Relaxed structures: Pm-3m YPd3(111) on R-3m RbLuO2(0001)

2 cells of YPd3(111) on 6 of RbLuO2(0001), with [10-1] along [1-100]; the film is strained by +1.0% and +1.0% in the plane and −0.7% along its normal. The learned potential PET-MAD placed the film on the substrate, for up to three pairs of terminations. DFT then relaxed up to 6 Å on each side of the interface, with the rest of the substrate held and the rest of the film rigid, and the same atoms of each slab alone.

The interface (18 Lu, 36 O, 30 Pd, 18 Rb and 10 Y atoms), relaxed in r2SCAN+rVV10:
112
Lattice="-5.0497 -2.9154 0 5.0497 -8.7463 0 0 0 44.8" pbc="T T F"
Rb 1.591 -8.802 6.622
Rb -0.092 -5.886 6.622
Rb -1.775 -2.971 6.622
O 3.313 -9.748 8.501
O 1.63 -6.832 8.501
O -0.053 -3.917 8.501
O 0.036 -9.696 8.582
O -1.648 -6.78 8.582
O -3.331 -3.865 8.582
Lu 3.375 -7.768 9.581
Lu 1.692 -4.853 9.581
Lu 0.008 -1.937 9.581
Lu 1.668 -10.697 9.686
Lu -0.016 -7.782 9.686
Lu -1.699 -4.866 9.686
O 1.698 -8.737 10.81
O 0.015 -5.821 10.81
O 3.34 -5.846 10.774
O -1.668 -2.906 10.81
O 1.657 -2.93 10.774
O -0.026 -0.015 10.774
Rb 0 -9.718 12.859
Rb -1.683 -6.803 12.859
Rb 1.683 -6.803 12.859
Rb -3.366 -3.887 12.859
Rb 0 -3.887 12.859
Rb -1.683 -0.972 12.859
O 0 -7.774 14.97
O 3.366 -7.774 14.97
O -1.683 -4.859 14.97
O 1.683 -4.859 14.97
O -3.366 -1.944 14.97
O 0 -1.944 14.97
Lu 1.683 -8.746 16.082
Lu 0 -5.831 16.082
Lu 3.366 -5.831 16.082
Lu -1.683 -2.915 16.082
Lu 1.683 -2.915 16.082
Lu 0 0 16.082
O 0 -9.718 17.193
O -1.683 -6.803 17.193
O 1.683 -6.803 17.193
O -3.366 -3.887 17.193
O 0 -3.887 17.193
O -1.683 -0.972 17.193
Rb 0 -7.774 19.304
Rb 3.366 -7.774 19.304
Rb -1.683 -4.859 19.304
Rb 1.683 -4.859 19.304
Rb -3.366 -1.944 19.304
Rb 0 -1.944 19.304
O -1.669 -8.761 21.385
O 1.663 -8.76 21.402
O -3.368 -5.816 21.382
O 0.002 -5.834 21.358
O -5.037 -2.91 21.432
O -1.703 -2.93 21.4
Lu -1.671 -6.798 22.437
Lu 1.678 -6.794 22.524
Lu 0.01 -3.902 22.52
Lu -1.683 -0.974 22.511
Lu -0.016 -9.733 22.595
Lu -3.383 -3.897 22.591
O 1.702 -4.851 23.519
O -0.015 -7.76 23.599
O 3.321 -7.787 23.57
O -1.674 -4.887 23.592
O -0.029 -1.981 23.564
O -3.324 -1.923 23.646
Rb 1.731 -8.564 25.585
Rb -1.959 -7.013 25.59
Rb -1.492 -2.993 25.57
Pd 2.798 -7.17 28.848
Y -4.779 -2.791 28.816
Pd 0.29 -8.617 28.852
Pd -2.243 -7.151 28.88
Y 0.294 -5.699 28.883
Pd -2.25 -4.27 28.86
Pd 0.303 -2.793 28.854
Pd -2.258 -1.322 28.852
Pd 1.118 -10.091 31.141
Pd 3.657 -8.625 31.141
Pd -3.936 -4.233 31.142
Y -1.403 -2.79 31.145
Y -1.398 -8.63 31.153
Pd 1.121 -7.16 31.153
Pd -1.394 -5.705 31.16
Pd 1.122 -4.25 31.16
Pd -0.559 -10.08 33.481
Y 1.966 -8.623 33.481
Pd -0.559 -7.165 33.481
Y -3.084 -5.707 33.481
Pd 1.966 -5.707 33.481
Pd -0.559 -4.25 33.481
Pd -3.084 -2.792 33.481
Pd -0.559 -1.334 33.481
Pd 0.269 -8.62 35.816
Pd -2.237 -7.177 35.817
Pd 2.813 -7.149 35.817
Y 0.278 -5.706 35.806
Pd -2.237 -4.234 35.817
Y -4.772 -2.791 35.806
Pd 0.269 -2.789 35.816
Pd -2.237 -1.346 35.817
Pd 1.125 -10.077 38.085
Pd 3.641 -8.62 38.085
Pd 1.125 -7.164 38.084
Pd -1.409 -5.704 38.085
Pd -3.925 -4.249 38.084
Pd 1.125 -4.246 38.085
Y -1.398 -8.618 38.17
Y -1.398 -2.788 38.17

The strained slab of Pm-3m YPd3(111) alone (30 Pd and 10 Y atoms), relaxed in r2SCAN+rVV10:
40
Lattice="-5.0497 -2.9154 0 5.0497 -8.7463 0 0 0 22.4" pbc="T T F"
Y 0.281 -5.712 6.534
Y -4.769 -2.798 6.534
Pd 0.294 -8.63 6.596
Pd -2.255 -7.157 6.596
Pd 2.796 -7.187 6.597
Pd -2.254 -4.272 6.597
Pd 0.294 -2.799 6.596
Pd -2.255 -1.326 6.596
Pd 1.114 -10.098 8.867
Y -1.405 -8.63 8.873
Pd 3.657 -8.63 8.867
Pd 1.111 -7.156 8.867
Pd -1.392 -5.715 8.867
Pd 1.114 -4.267 8.867
Pd -3.939 -4.241 8.867
Y -1.406 -2.799 8.873
Pd -0.564 -10.086 11.2
Y 1.961 -8.628 11.2
Pd -0.564 -7.171 11.2
Y -3.089 -5.713 11.2
Pd 1.961 -5.713 11.2
Pd -0.564 -4.255 11.2
Pd -3.089 -2.798 11.2
Pd -0.564 -1.34 11.2
Pd 0.264 -8.626 13.535
Pd -2.242 -7.183 13.536
Pd 2.808 -7.155 13.536
Y 0.273 -5.712 13.525
Pd -2.242 -4.24 13.536
Y -4.777 -2.796 13.525
Pd 0.264 -2.795 13.535
Pd -2.242 -1.352 13.536
Pd 1.12 -10.083 15.804
Pd 3.636 -8.625 15.804
Pd 1.12 -7.17 15.803
Pd -1.414 -5.71 15.804
Pd -3.93 -4.255 15.803
Pd 1.12 -4.252 15.804
Y -1.403 -8.624 15.889
Y -1.403 -2.793 15.889
